Relaxed structures: Pm-3n Mo3Si(100) on P-6m2 WC(11-20)

3 cells of Mo3Si(100) on 5 of WC(11-20), with [010] along [1-100]; the film is strained by +3.0% and −3.3% in the plane and +0.3% along its normal. The learned potential PET-MAD placed the film on the substrate, for up to three pairs of terminations. DFT then relaxed up to 6 Å on each side of the interface, with the rest of the substrate held and the rest of the film rigid, and the same atoms of each slab alone.

The interface (40 C, 45 Mo, 15 Si and 40 W atoms), relaxed in r2SCAN+rVV10:
140
Lattice="0 5.0315 0 -14.1644 0 0 0 0 35.84" pbc="T T F"
C -12.747 0.961 6.886
C -9.914 0.961 6.886
C -7.081 0.961 6.886
C -4.248 0.961 6.886
C -1.415 0.961 6.886
W -11.332 2.423 6.853
W -8.499 2.423 6.853
W -5.666 2.423 6.853
W -2.833 2.423 6.853
W 0 2.423 6.853
W -11.331 0.006 8.15
W -8.498 0.006 8.15
W -5.665 0.006 8.15
W -2.832 0.006 8.15
W 0.001 0.006 8.15
C -12.749 3.365 8.181
C -9.916 3.365 8.181
C -7.083 3.365 8.181
C -4.25 3.365 8.181
C -1.417 3.365 8.181
C -12.75 0.836 9.651
C -9.917 0.836 9.651
C -7.084 0.836 9.651
C -4.251 0.836 9.651
C -1.418 0.836 9.651
W -11.332 2.526 9.651
W -8.499 2.526 9.651
W -5.666 2.526 9.651
W -2.833 2.526 9.651
W 0 2.526 9.651
W -11.331 0 11.096
W -8.498 0 11.096
W -5.665 0 11.096
W -2.832 0 11.096
W 0.001 0 11.096
C -12.75 3.351 11.1
C -9.917 3.351 11.1
C -7.084 3.351 11.1
C -4.252 3.351 11.1
C -1.419 3.351 11.1
C -7.09 0.841 12.535
C -4.249 0.842 12.533
C -1.409 0.841 12.535
W -5.669 2.515 12.54
W -2.83 2.515 12.54
C -12.74 0.84 12.559
C -9.923 0.84 12.559
W -14.16 2.518 12.557
W -11.332 2.518 12.572
W -8.504 2.518 12.557
W -14.163 0.002 14.001
W -11.332 0.002 14.034
W -8.501 0.002 14.001
W -5.667 0 13.975
W -2.832 0 13.975
C -12.741 3.358 14.036
C -9.922 3.358 14.036
C -7.088 3.357 13.981
C -4.25 3.36 13.976
C -1.411 3.357 13.981
C -7.066 0.856 15.421
C -1.433 0.856 15.421
W -5.65 2.516 15.418
W -2.849 2.516 15.418
C -12.765 0.827 15.523
C -9.899 0.827 15.523
C -4.249 0.818 15.453
W -11.332 2.521 15.515
W -8.487 2.524 15.468
W -0.012 2.525 15.469
C -7.066 3.493 16.667
C -1.433 3.493 16.667
W -8.45 0.013 16.896
W -0.049 0.013 16.896
C -4.249 3.355 16.917
W -5.622 4.987 16.855
W -2.877 4.987 16.855
C -12.797 3.431 17.005
C -9.867 3.431 17.005
W -11.332 5.015 16.977
Mo -6.792 2.091 18.041
Mo -1.708 2.091 18.041
Mo -11.332 2.397 18.219
Mo -4.25 3.489 19.142
Mo -4.25 0.999 19.311
Mo -13.581 3.516 19.268
Mo -9.083 3.516 19.268
Si -6.643 4.755 19.348
Si -1.857 4.755 19.348
Mo -13.643 1.004 19.406
Mo -9.022 1.004 19.405
Si -11.332 4.902 19.553
Mo -6.634 2.282 20.514
Mo -1.866 2.282 20.514
Mo -11.332 2.3 20.64
Si -4.25 2.308 21.715
Mo -5.428 4.807 21.74
Mo -3.072 4.807 21.74
Si -13.708 2.301 21.778
Si -8.956 2.301 21.778
Mo -12.522 4.789 21.845
Mo -10.143 4.789 21.845
Mo -7.79 4.801 21.775
Mo -0.71 4.801 21.775
Mo -11.332 2.269 23.033
Mo -6.598 2.291 22.978
Mo -1.902 2.291 22.978
Mo -13.694 1.028 24.22
Mo -8.972 1.028 24.22
Mo -4.251 1.028 24.22
Mo -13.693 3.548 24.22
Mo -8.971 3.548 24.22
Mo -4.25 3.548 24.22
Si -11.332 4.803 24.219
Si -6.611 4.803 24.219
Si -1.89 4.803 24.219
Mo -11.332 2.286 25.468
Mo -6.61 2.286 25.468
Mo -1.889 2.286 25.468
Si -13.692 2.287 26.596
Si -8.971 2.287 26.596
Si -4.249 2.287 26.596
Mo -12.505 4.801 26.607
Mo -10.159 4.803 26.606
Mo -7.784 4.801 26.607
Mo -5.438 4.803 26.606
Mo -3.063 4.801 26.607
Mo -0.717 4.803 26.606
Mo -11.329 2.284 28.053
Mo -6.607 2.284 28.053
Mo -1.886 2.284 28.053
Mo -13.688 1.002 28.847
Mo -8.967 1.002 28.847
Mo -4.245 1.002 28.847
Mo -13.691 3.565 28.843
Mo -8.97 3.565 28.843
Mo -4.248 3.565 28.843
Si -11.331 4.799 28.993
Si -6.609 4.799 28.993
Si -1.888 4.799 28.993

The strained slab of Pm-3n Mo3Si(100) alone (45 Mo and 15 Si atoms), relaxed in r2SCAN+rVV10:
60
Lattice="0 5.0315 0 -14.1644 0 0 0 0 24" pbc="T T F"
Mo -11.324 2.235 6.648
Mo -6.593 2.234 6.647
Mo -1.9 2.234 6.648
Si -11.333 4.752 7.581
Si -6.612 4.752 7.579
Si -1.889 4.752 7.581
Mo -13.693 0.988 7.771
Mo -8.973 0.986 7.77
Mo -4.25 0.986 7.768
Mo -13.693 3.486 7.771
Mo -8.973 3.489 7.771
Mo -4.25 3.488 7.769
Mo -11.332 2.238 8.957
Mo -6.611 2.238 8.956
Mo -1.89 2.238 8.956
Mo -12.507 4.754 10.136
Mo -10.158 4.754 10.136
Mo -7.786 4.754 10.136
Mo -5.436 4.754 10.137
Mo -3.065 4.754 10.137
Mo -0.715 4.754 10.136
Si -13.693 2.238 10.165
Si -8.971 2.238 10.164
Si -4.251 2.238 10.163
Mo -11.332 2.237 11.419
Mo -6.611 2.237 11.419
Mo -1.89 2.237 11.419
Mo -13.694 0.979 12.6
Mo -8.972 0.979 12.6
Mo -4.251 0.979 12.6
Mo -13.693 3.498 12.6
Mo -8.971 3.498 12.6
Mo -4.25 3.498 12.6
Si -11.333 4.753 12.6
Si -6.611 4.753 12.6
Si -1.89 4.753 12.6
Mo -11.332 2.237 13.849
Mo -6.611 2.237 13.849
Mo -1.889 2.237 13.849
Si -13.693 2.238 14.976
Si -8.971 2.238 14.976
Si -4.25 2.238 14.976
Mo -12.506 4.752 14.987
Mo -10.16 4.754 14.986
Mo -7.784 4.752 14.987
Mo -5.438 4.754 14.986
Mo -3.063 4.752 14.987
Mo -0.717 4.754 14.986
Mo -11.329 2.234 16.433
Mo -6.608 2.234 16.433
Mo -1.886 2.234 16.433
Mo -13.688 0.952 17.227
Mo -8.967 0.952 17.227
Mo -4.245 0.952 17.227
Mo -13.691 3.515 17.224
Mo -8.97 3.515 17.224
Mo -4.248 3.515 17.224
Si -11.331 4.75 17.374
Si -6.609 4.75 17.374
Si -1.888 4.75 17.374

The interface (40 C, 45 Mo, 15 Si and 40 W atoms), relaxed in r2SCAN+rVV10:
140
Lattice="0 5.0315 0 -14.1644 0 0 0 0 35.84" pbc="T T F"
C -12.747 0.961 6.618
C -9.914 0.961 6.618
C -7.081 0.961 6.618
C -4.248 0.961 6.618
C -1.415 0.961 6.618
W -11.332 2.423 6.586
W -8.499 2.423 6.586
W -5.666 2.423 6.586
W -2.833 2.423 6.586
W 0 2.423 6.586
W -11.331 0.006 7.883
W -8.498 0.006 7.883
W -5.665 0.006 7.883
W -2.832 0.006 7.883
W 0.001 0.006 7.883
C -12.749 3.365 7.914
C -9.916 3.365 7.914
C -7.083 3.365 7.914
C -4.25 3.365 7.914
C -1.417 3.365 7.914
C -12.75 0.836 9.383
C -9.917 0.836 9.383
C -7.084 0.836 9.383
C -4.251 0.836 9.383
C -1.418 0.836 9.383
W -11.332 2.526 9.383
W -8.499 2.526 9.383
W -5.666 2.526 9.383
W -2.833 2.526 9.383
W 0 2.526 9.383
W -11.331 0 10.828
W -8.498 0 10.828
W -5.665 0 10.828
W -2.832 0 10.828
W 0.001 0 10.828
C -12.75 3.351 10.833
C -9.917 3.351 10.833
C -7.084 3.351 10.833
C -4.252 3.351 10.833
C -1.419 3.351 10.833
C -12.749 0.841 12.274
C -9.915 0.842 12.273
C -7.081 0.841 12.274
C -4.245 0.841 12.281
C -1.421 0.841 12.281
W -11.332 2.516 12.283
W -8.499 2.516 12.283
W -5.666 2.516 12.286
W -2.833 2.519 12.288
W -0.001 2.516 12.286
W -11.33 0.003 13.722
W -8.5 0.003 13.722
W -5.666 0.003 13.72
W -2.833 0.009 13.741
W 0 0.003 13.72
C -12.75 3.352 13.739
C -9.915 3.356 13.733
C -7.081 3.352 13.739
C -4.25 3.355 13.738
C -1.416 3.355 13.738
C -9.915 0.844 15.189
C -4.246 0.847 15.215
C -1.42 0.847 15.215
C -12.73 0.854 15.181
C -7.1 0.854 15.182
W -14.153 2.519 15.206
W -11.323 2.516 15.189
W -8.508 2.516 15.189
W -5.678 2.519 15.206
W -2.833 2.534 15.209
C -4.228 3.478 16.474
C -1.438 3.477 16.474
C -12.701 3.385 16.598
C -9.915 3.401 16.561
C -7.13 3.385 16.598
W -14.111 4.979 16.551
W -11.332 5.026 16.607
W -8.499 5.026 16.608
W -5.72 4.979 16.551
W -2.833 0.023 16.693
Mo -11.124 2.742 18.293
Mo -8.71 2.742 18.294
Mo -4.012 2.871 18.421
Mo -1.659 2.87 18.421
Mo -13.508 2.808 18.541
Mo -6.327 2.809 18.541
Si -9.917 0.394 18.632
Si -5.119 0.42 18.776
Si -0.552 0.42 18.775
Mo -12.296 0.273 19.356
Mo -7.539 0.274 19.356
Mo -2.835 0.318 19.579
Si -12.26 2.817 20.809
Si -7.575 2.817 20.81
Mo -9.918 4.064 20.836
Mo -9.917 1.58 20.864
Si -2.835 2.826 20.871
Mo -5.205 4.051 20.924
Mo -0.465 4.051 20.923
Mo -5.201 1.574 20.972
Mo -0.469 1.573 20.972
Mo -12.277 0.3 22
Mo -7.558 0.3 22
Mo -2.835 0.301 22.064
Si -9.917 0.3 23.299
Si -5.196 0.3 23.299
Si -0.474 0.3 23.299
Mo -13.458 2.817 23.298
Mo -11.1 2.816 23.297
Mo -8.736 2.817 23.298
Mo -6.378 2.816 23.297
Mo -4.015 2.817 23.298
Mo -1.657 2.816 23.297
Mo -12.278 0.3 24.497
Mo -7.557 0.3 24.497
Mo -2.835 0.3 24.497
Mo -9.917 1.554 25.731
Mo -5.195 1.554 25.731
Mo -0.474 1.554 25.731
Si -12.277 2.818 25.738
Si -7.556 2.818 25.738
Si -2.834 2.818 25.738
Mo -9.916 4.077 25.734
Mo -5.195 4.077 25.734
Mo -0.473 4.077 25.734
Mo -12.276 0.3 26.973
Mo -7.554 0.3 26.973
Mo -2.833 0.3 26.973
Mo -13.464 2.819 28.118
Mo -11.091 2.824 28.116
Mo -8.742 2.819 28.118
Mo -6.37 2.824 28.116
Mo -4.021 2.819 28.118
Mo -1.649 2.824 28.116
Si -9.917 0.308 28.275
Si -5.196 0.308 28.275
Si -0.474 0.308 28.275
Mo -12.276 0.29 29.288
Mo -7.554 0.29 29.288
Mo -2.833 0.29 29.288

The strained slab of Pm-3n Mo3Si(100) alone (45 Mo and 15 Si atoms), relaxed in r2SCAN+rVV10:
60
Lattice="0 5.0315 0 -14.1644 0 0 0 0 24" pbc="T T F"
Si -9.921 0.248 6.584
Si -5.199 0.248 6.584
Si -0.478 0.248 6.584
Mo -13.488 2.765 6.706
Mo -11.075 2.762 6.707
Mo -8.767 2.765 6.706
Mo -6.354 2.762 6.706
Mo -4.045 2.765 6.706
Mo -1.632 2.762 6.707
Mo -12.281 0.248 7.501
Mo -7.56 0.248 7.501
Mo -2.838 0.248 7.501
Mo -9.921 1.497 8.995
Mo -5.199 1.497 8.995
Mo -0.478 1.497 8.995
Si -12.281 2.764 8.988
Si -7.56 2.764 8.988
Si -2.838 2.764 8.988
Mo -9.921 4.03 8.995
Mo -5.199 4.03 8.994
Mo -0.478 4.03 8.995
Mo -12.281 0.248 10.095
Mo -7.56 0.248 10.095
Mo -2.838 0.248 10.095
Si -9.92 0.248 11.393
Si -5.199 0.248 11.393
Si -0.477 0.248 11.393
Mo -13.461 2.765 11.392
Mo -11.103 2.763 11.392
Mo -8.739 2.765 11.392
Mo -6.381 2.763 11.392
Mo -4.018 2.765 11.392
Mo -1.66 2.763 11.392
Mo -12.281 0.248 12.591
Mo -7.56 0.248 12.591
Mo -2.838 0.248 12.591
Mo -9.92 1.501 13.825
Mo -5.198 1.501 13.825
Mo -0.477 1.501 13.825
Si -12.28 2.765 13.833
Si -7.559 2.765 13.833
Si -2.837 2.765 13.833
Mo -9.92 4.024 13.828
Mo -5.198 4.024 13.828
Mo -0.477 4.024 13.828
Mo -12.279 0.247 15.067
Mo -7.558 0.247 15.067
Mo -2.836 0.247 15.067
Mo -13.467 2.766 16.212
Mo -11.095 2.771 16.21
Mo -8.746 2.766 16.212
Mo -6.373 2.771 16.21
Mo -4.024 2.766 16.212
Mo -1.652 2.771 16.21
Si -9.92 0.255 16.369
Si -5.199 0.255 16.369
Si -0.478 0.255 16.369
Mo -12.279 0.237 17.382
Mo -7.558 0.237 17.382
Mo -2.836 0.237 17.382
